Relaxed point defects in ZnSiN2 (I-42d)

Each is one defect in a periodic cell, named by the atoms that it adds and removes. Nearby atoms may have rearranged, and its site needn't be the most stable one. Unless it was free, the lattice is the bulk crystal's, which may come from another functional.

One interstitial Ar atom (ArN48Si24Zn24), loosely relaxed in r2SCAN:
97
Lattice="-6.6608 -6.6608 -4.1496 6.6608 -6.6608 -4.1496 4.4405 -4.4405 8.2992" pbc="T T T"
N 1.313 -12.197 -7.277
Zn -0.038 -11.099 -6.241
N -3.246 -9.692 -5.359
N 1.108 -14.131 -5.169
N 1.09 -9.759 -5.201
Zn 2.208 -11.093 -4.157
Si -0.024 -8.903 -4.172
Si 4.372 -8.861 -4.181
Si -4.234 -8.839 -4.208
Si -0.003 -13.232 -4.12
N -3.506 -7.622 -3.169
N 3.53 -14.488 -3.116
N 0.856 -12.166 -3.088
N -0.891 -9.989 -3.116
N 3.565 -9.984 -3.121
N 0.857 -7.803 -3.145
N 5.194 -7.71 -3.121
N -0.837 -5.564 -3.082
N 3.531 -5.498 -3.121
Zn -2.351 -4.47 -2.193
Zn 2.202 -13.329 -2.081
Si -0.023 -11.07 -2.058
Si 4.375 -11.106 -2.06
Zn -2.326 -8.933 -2.091
Zn 2.211 -8.876 -2.087
Si 0.002 -6.746 -2.098
Si -4.452 -6.637 -2.119
Si 4.364 -6.597 -2.083
Zn 2.214 -4.409 -2.033
Zn 6.203 -8.505 -1.54
N -1.254 -3.08 -1.172
N 1.118 -5.855 -1.05
N 3.315 -16.425 -1.036
N -1.071 -11.973 -0.993
N 3.272 -11.959 -1.044
N 1.09 -10.198 -1.041
N -1.14 -7.539 -1.038
N 3.295 -7.516 -1.047
N -3.367 -5.804 -1.036
N 5.515 -5.785 -1.035
N 5.403 -10.253 -0.894
Zn -0.43 -4.807 -0.516
Zn 0.024 -13.341 0.026
Zn 4.445 -13.301 -0.049
Si 2.186 -11.068 -0.011
Si 6.64 -11.095 0.004
Zn -0.03 -8.88 0.025
Si -2.296 -6.722 0.001
Si 2.219 -6.688 0.049
Zn 4.313 -4.391 0.034
Zn -0.016 -0.04 0.004
Si -2.151 -11.129 0.088
Zn 4.31 -8.84 0.11
N 3.118 -14.418 0.961
N 1.363 -12.182 1.012
N 5.784 -12.217 1.021
N 7.505 -9.994 1.033
N 5.821 -7.764 1.015
N -1.464 -5.605 1.039
N 2.265 -3.383 0.997
Ar 0.017 -3.315 1.045
N -1.315 -10.01 1.109
N 3.027 -9.984 1.071
N 1.321 -7.781 1.059
N 3.172 -5.744 1.124
Si 2.287 -13.289 1.98
Si 6.62 -13.321 2.061
Zn 0.016 -11.133 2.122
Zn 4.445 -11.085 2.05
Zn 8.876 -11.104 2.056
Si -2.238 -8.901 2.081
Si 2.181 -8.872 2.108
Si 6.664 -8.881 2.066
Zn -0.015 -6.624 2.061
Si 2.424 -4.514 2.133
Zn 4.508 -6.724 2.156
N 3.36 -12.445 3.07
N 7.716 -12.439 3.091
N 1.085 -9.729 3.131
N 5.536 -9.724 3.096
N -1.134 -8.006 3.083
N 7.764 -8.021 3.096
N 1.109 -5.248 3.08
N 3.309 -8.042 3.156
N 3.407 -3.631 3.271
Zn 2.277 -11.059 4.105
Zn 6.638 -11.081 4.135
Si -0.052 -8.872 4.127
Si 8.875 -8.875 4.131
Zn 2.201 -2.263 4.11
Si 4.442 -8.888 4.166
Zn 2.208 -6.637 4.162
N 0.803 -7.751 5.146
N 5.299 -7.785 5.198
N 3.601 -5.566 5.222
Si 4.433 -6.691 6.236
N 5.553 -5.871 7.313

One interstitial Ar atom (ArN48Si24Zn24, charge +2), loosely relaxed in r2SCAN:
97
Lattice="-6.6608 -6.6608 -4.1496 6.6608 -6.6608 -4.1496 4.4405 -4.4405 8.2992" pbc="T T T"
N 1.334 -12.223 -7.246
Zn -0.026 -11.094 -6.236
N 1.113 -14.144 -5.152
N -3.328 -9.712 -5.18
N 1.082 -9.743 -5.212
Zn -2.209 -11.083 -4.163
Zn 2.183 -11.078 -4.152
Si -0.02 -8.888 -4.178
Si -4.347 -8.777 -4.152
Si 4.298 -8.782 -4.151
Si -0.007 -13.286 -4.127
N 3.491 -14.493 -3.102
N 0.851 -12.182 -3.098
N -0.872 -9.973 -3.113
N 3.572 -9.984 -3.14
N 0.854 -7.796 -3.149
N 5.286 -7.767 -3.141
N -3.527 -7.686 -3.103
N -0.849 -5.527 -3.095
N 3.561 -5.547 -3.096
Si -0.004 -11.074 -2.07
Zn -2.202 -8.854 -2.081
Zn 2.206 -8.877 -2.074
Si 0.013 -6.692 -2.145
Si 4.451 -6.654 -2.083
Si -4.459 -6.638 -2.058
Zn -2.285 -4.484 -2.117
Zn 2.227 -4.399 -2.072
Zn 2.188 -13.306 -2.048
Si 4.385 -11.083 -2.048
Zn 6.619 -8.778 -1.928
N -1.378 -2.884 -1.283
N 5.548 -10.236 -1.065
N 1.248 -5.921 -1.135
N 3.294 -16.415 -1.024
N -1.101 -11.94 -1.028
N 3.278 -11.923 -1.014
N 1.091 -10.202 -1.028
N 3.405 -7.583 -1.045
N -1.104 -7.456 -0.993
N -3.363 -5.783 -1.019
N 5.548 -5.793 -1.041
Zn 0.009 -13.304 -0.004
Zn 4.371 -13.303 0.003
Si -2.188 -11.053 -0.007
Si 2.186 -11.066 0.021
Si 6.639 -11.082 -0.003
Zn -0.006 -8.884 0.021
Zn 4.463 -8.903 0.037
Zn 8.838 -8.907 -0.005
Si -2.356 -6.709 0.034
Si 2.35 -6.718 -0.019
Ar -0.01 -3.541 0.014
Zn 0.037 -5.855 0.276
N 3.052 -14.425 1.038
N 5.765 -12.203 0.999
N 7.482 -9.977 1.031
N 1.362 -7.729 1.044
N 5.795 -7.748 1.046
N 3.1 -5.547 1.028
N 1.337 -12.186 1.05
N -1.356 -9.966 1.058
N 3.061 -9.963 1.054
N -1.541 -5.687 1.182
N 1.584 -3.142 1.242
Si 6.605 -13.307 2.05
Si 2.214 -13.3 2.063
Zn 0 -11.071 2.081
Zn 4.431 -11.084 2.07
Zn 8.84 -11.06 2.064
Si -2.27 -8.898 2.089
Si 2.215 -8.861 2.098
Si 6.645 -8.86 2.08
Zn 4.462 -6.649 2.102
Si 2.304 -4.456 2.123
Zn 0.022 -6.764 2.421
N 3.322 -12.444 3.099
N 7.675 -12.394 3.089
N 1.095 -9.712 3.125
N 5.526 -9.713 3.112
N 3.317 -7.992 3.131
N 7.751 -8.017 3.125
N 1.124 -5.273 3.116
N 3.373 -3.545 3.124
N -1.18 -8.065 3.167
Zn 2.253 -11.057 4.12
Zn 11.081 -11.084 4.15
Zn 6.617 -11.047 4.156
Si -0.037 -8.904 4.177
Si 4.433 -8.853 4.154
Si 8.856 -8.879 4.16
Zn 2.224 -6.655 4.181
N 3.562 -5.47 5.148
N 0.82 -7.756 5.172
N 5.283 -7.742 5.202
Si 4.445 -6.549 6.126
N 5.538 -5.79 7.273

One interstitial Ar atom (ArN48Si24Zn24, charge -2), loosely relaxed in r2SCAN:
97
Lattice="-6.6608 -6.6608 -4.1496 6.6608 -6.6608 -4.1496 4.4405 -4.4405 8.2992" pbc="T T T"
Zn -0.058 -11.134 -6.282
N 1.074 -13.857 -5.262
N 1.032 -9.814 -5.216
N -3.279 -9.693 -5.233
Zn 2.19 -11.108 -4.154
Si -4.388 -8.895 -4.172
Si -0.029 -8.904 -4.172
Si 4.299 -8.851 -4.222
N 4.882 -7.37 -3.56
N -5.308 -5.509 -3.204
N 0.783 -12.174 -3.143
N -0.902 -9.989 -3.111
N 3.553 -9.996 -3.102
N 0.837 -7.788 -3.142
N -3.587 -7.748 -3.105
N -0.864 -5.562 -3.108
N 3.415 -5.364 -3.121
Ar 6.133 -9.066 -2.613
Zn 2.13 -13.346 -2.184
Si 4.303 -6.552 -2.198
Si -0.035 -11.1 -2.075
Zn -2.247 -8.886 -2.052
Zn 2.192 -8.886 -2.097
Si 0.001 -6.682 -2.088
Si -4.437 -6.558 -2.119
Zn -2.213 -4.428 -2.091
Si 4.368 -11.156 -2.027
Zn 2.152 -4.365 -2.011
N 3.312 -16.314 -1.067
N 3.183 -12.037 -1.104
N 3.313 -7.518 -1.107
N -3.299 -5.753 -1.065
N 5.434 -5.768 -1.102
N -1.054 -12.034 -1.009
N 1.071 -10.23 -1.049
N -1.117 -7.521 -1.042
N 1.106 -5.839 -1.043
N -1.163 -3.076 -1.046
N 5.305 -10.485 -0.791
Zn 4.421 -13.291 -0.058
Zn 4.434 -8.886 -0.055
Si 6.59 -6.595 -0.066
Si 2.17 -15.483 -0.033
Si 2.177 -11.111 -0.028
Si 6.698 -11.09 -0.021
Zn -0.016 -8.884 -0.002
Si 2.238 -6.685 -0.009
Si -2.23 -6.646 -0.024
Zn 0.022 -4.466 -0.016
Zn 4.374 -4.438 -0.002
N 1.617 -3.51 0.857
N 3.075 -14.398 0.983
N 5.782 -12.288 1.002
N 1.341 -12.202 1.038
N 3.044 -10.006 1.008
N -3.065 -7.774 1.017
N 1.359 -7.796 1.008
N 5.818 -7.798 0.969
N -1.382 -5.547 1.037
N -1.339 -10.012 1.067
N 3.125 -5.646 1.066
N 7.495 -10.153 1.286
Si 6.566 -13.409 2.014
Si 2.247 -13.298 2.037
Zn 4.468 -11.113 1.986
Si 2.22 -8.896 2.049
Zn 0.012 -6.655 2.046
Zn 0.005 -11.124 2.105
Si -2.196 -8.858 2.077
Si 6.632 -8.902 2.074
Zn 4.476 -6.715 2.066
Si 2.256 -4.484 2.118
Zn 8.884 -11.207 2.262
Zn 1.142 -2.411 2.828
N 7.6 -12.569 3.047
N 3.342 -12.444 3.086
N 1.119 -9.75 3.091
N 5.489 -9.724 3.098
N -1.087 -7.998 3.07
N 3.313 -8.037 3.109
N 7.729 -7.989 3.065
N 1.133 -5.406 3.117
N 3.494 -3.706 3.113
Zn 2.234 -11.108 4.134
Zn 6.642 -11.088 4.086
Zn 11.069 -11.075 4.137
Si 0.01 -8.866 4.092
Si 4.412 -8.887 4.151
Zn 2.227 -6.684 4.173
Zn 6.676 -6.699 4.175
Si 4.517 -4.518 4.186
Zn 2.441 -2.607 4.54
N 0.854 -7.812 5.163
N 5.257 -7.77 5.196
N 3.586 -5.558 5.233
Si 4.42 -6.675 6.258
N 5.541 -5.819 7.29

One interstitial Ar atom (ArN48Si24Zn24, charge -1, atomic moments summing to 0.6 μB), loosely relaxed in r2SCAN:
97
Lattice="-6.6608 -6.6608 -4.1496 6.6608 -6.6608 -4.1496 4.4405 -4.4405 8.2992" pbc="T T T"
N 1.316 -12.2 -7.278
Zn -0.033 -11.097 -6.237
N -3.247 -9.685 -5.364
N 1.116 -14.138 -5.173
N 1.091 -9.76 -5.194
Zn 2.207 -11.099 -4.154
Si -0.025 -8.902 -4.169
Si 4.375 -8.853 -4.188
Si -4.231 -8.838 -4.209
Si -0.023 -13.259 -4.134
N 5.194 -7.699 -3.151
N -3.502 -7.619 -3.178
N 3.532 -14.485 -3.119
N 0.843 -12.179 -3.101
N -0.893 -9.989 -3.117
N 3.571 -9.986 -3.122
N 0.85 -7.799 -3.139
N -0.839 -5.573 -3.109
N 3.541 -5.502 -3.114
Zn -2.334 -4.478 -2.18
Zn 2.194 -13.332 -2.087
Si -0.022 -11.074 -2.065
Si 4.377 -11.118 -2.053
Zn -2.33 -8.931 -2.089
Zn 2.213 -8.875 -2.088
Si -0.007 -6.733 -2.09
Si -4.451 -6.644 -2.117
Si 4.378 -6.61 -2.071
Zn 2.216 -4.413 -2.029
Zn 6.165 -8.491 -1.532
N -1.253 -3.052 -1.175
N 3.28 -7.507 -1.05
N 3.32 -16.419 -1.04
N -1.067 -11.962 -0.99
N 3.255 -11.962 -1.048
N 1.09 -10.2 -1.047
N -1.143 -7.55 -1.041
N -3.372 -5.808 -1.036
N 1.115 -5.845 -1.046
N 5.511 -5.763 -1.033
N 5.403 -10.292 -0.892
Zn -0.469 -4.816 -0.523
Zn 4.448 -13.294 -0.06
Si 2.222 -15.54 -0.013
Zn 0.022 -13.342 0.021
Si 2.186 -11.064 -0.014
Si 6.638 -11.106 0.005
Zn -0.027 -8.878 0.018
Si -2.29 -6.716 -0.006
Si 2.215 -6.679 0.046
Zn 4.309 -4.39 0.027
Zn -0.014 -0.043 -0.004
Si -2.149 -11.122 0.087
Zn 4.333 -8.827 0.091
N 3.125 -14.415 0.959
N 1.365 -12.179 1.01
N 5.785 -12.227 1.03
N 7.501 -9.997 1.038
N 2.27 -3.38 1.001
Ar 0.017 -3.315 1.049
N -1.312 -10.005 1.109
N 3.034 -9.976 1.06
N 1.32 -7.776 1.058
N 5.817 -7.754 1.059
N 3.172 -5.742 1.129
N -1.466 -5.616 1.056
Si 2.289 -13.289 1.976
Zn 4.448 -11.082 2.05
Si 6.62 -13.329 2.066
Zn 0.018 -11.131 2.122
Zn 8.877 -11.108 2.066
Si -2.236 -8.895 2.08
Si 2.184 -8.869 2.102
Si 6.666 -8.879 2.078
Zn -0.016 -6.62 2.069
Si 2.428 -4.513 2.137
Zn 4.504 -6.72 2.172
N 3.364 -12.451 3.064
N 7.703 -12.44 3.094
N 1.085 -9.724 3.124
N 5.542 -9.729 3.102
N -1.131 -8.011 3.087
N 7.774 -8.025 3.106
N 1.117 -5.25 3.086
N 3.305 -8.045 3.156
N 3.406 -3.629 3.273
Zn 2.278 -11.058 4.089
Zn 6.64 -11.081 4.147
Si -0.048 -8.875 4.128
Zn 2.196 -2.261 4.109
Si 4.442 -8.889 4.159
Zn 2.212 -6.639 4.165
N 0.809 -7.759 5.153
N 5.297 -7.785 5.197
N 3.605 -5.561 5.218
Si 4.434 -6.684 6.238
N 5.562 -5.87 7.308

One interstitial Ar atom (ArN48Si24Zn24, charge +1, atomic moments summing to 0.8 μB), loosely relaxed in r2SCAN:
97
Lattice="-6.6608 -6.6608 -4.1496 6.6608 -6.6608 -4.1496 4.4405 -4.4405 8.2992" pbc="T T T"
N 1.326 -12.219 -7.275
Zn -0.02 -11.097 -6.25
N -3.212 -9.713 -5.338
N 1.091 -14.136 -5.153
N 1.097 -9.76 -5.201
Si -4.245 -8.85 -4.273
Zn 2.218 -11.094 -4.162
Si -0.009 -8.895 -4.173
Si 4.37 -8.852 -4.169
Si 0.003 -13.221 -4.104
Zn 6.637 -6.69 -4.144
N 3.54 -14.472 -3.118
N 0.863 -12.158 -3.083
N -0.881 -9.983 -3.115
N 3.569 -9.981 -3.116
N 0.861 -7.796 -3.14
N -3.563 -7.745 -3.123
N 5.182 -7.689 -3.119
N -0.853 -5.571 -3.087
N 3.522 -5.483 -3.123
Zn -2.32 -4.462 -2.16
Zn 2.204 -13.328 -2.079
Si -0.014 -11.066 -2.053
Zn -2.234 -8.888 -2.063
Zn 2.209 -8.877 -2.087
Si -4.468 -6.659 -2.099
Si 0.004 -6.73 -2.096
Si 4.352 -6.58 -2.09
Si 4.371 -11.1 -2.048
Zn 2.203 -4.409 -2.048
Zn 6.087 -8.436 -1.439
N -1.214 -3.071 -1.121
N 3.312 -16.422 -1.041
N -1.086 -11.961 -1.006
N 3.27 -11.965 -1.042
N 1.092 -10.198 -1.031
N -1.126 -7.526 -1.025
N 3.299 -7.514 -1.048
N 1.117 -5.852 -1.049
N -3.36 -5.816 -1.046
N 5.522 -5.781 -1.04
N 5.391 -10.253 -0.885
Zn -0.346 -4.741 -0.42
Zn 4.452 -13.303 -0.052
Si 2.214 -15.529 -0.022
Si -2.185 -11.113 0.046
Si 2.183 -11.081 -0.007
Si 6.63 -11.091 0.007
Zn -0.02 -8.876 0.031
Si -2.28 -6.699 0.007
Si 2.216 -6.693 0.035
Zn 4.405 -4.422 0.003
Zn 4.277 -8.847 0.142
N 2.128 -3.639 0.727
N 3.125 -14.419 0.962
N 1.357 -12.198 1.017
N 5.79 -12.223 1.021
N 7.507 -9.992 1.027
N 5.818 -7.762 1.015
N -1.439 -5.572 1.046
N -1.345 -10.003 1.075
N 3.017 -10.002 1.083
N 1.333 -7.776 1.067
N 3.204 -5.734 1.105
Ar 0.112 -3.122 1.157
Si 2.305 -13.289 1.981
Si 6.629 -13.326 2.06
Zn 0.002 -11.119 2.09
Zn 4.45 -11.092 2.055
Zn 8.869 -11.101 2.062
Si -2.24 -8.897 2.079
Si 2.178 -8.885 2.116
Si 6.664 -8.882 2.067
Zn -0.023 -6.638 2.063
Si 2.409 -4.572 2.12
Zn 4.516 -6.734 2.168
N 3.36 -12.443 3.08
N 7.722 -12.442 3.09
N 1.082 -9.753 3.139
N 5.535 -9.726 3.095
N -1.127 -8.019 3.086
N 7.762 -8.015 3.094
N 1.097 -5.241 3.062
N 3.305 -8.043 3.15
N 3.376 -3.601 3.17
Zn 2.244 -11.096 4.13
Zn 6.639 -11.081 4.131
Si -0.044 -8.884 4.135
Zn 2.198 -2.244 4.129
Si 4.432 -8.896 4.164
Zn 2.199 -6.651 4.158
Zn 6.673 -6.676 4.168
N 0.816 -7.762 5.154
N 5.287 -7.783 5.194
N 3.58 -5.554 5.196
Si 4.422 -6.679 6.219
N 5.555 -5.864 7.291
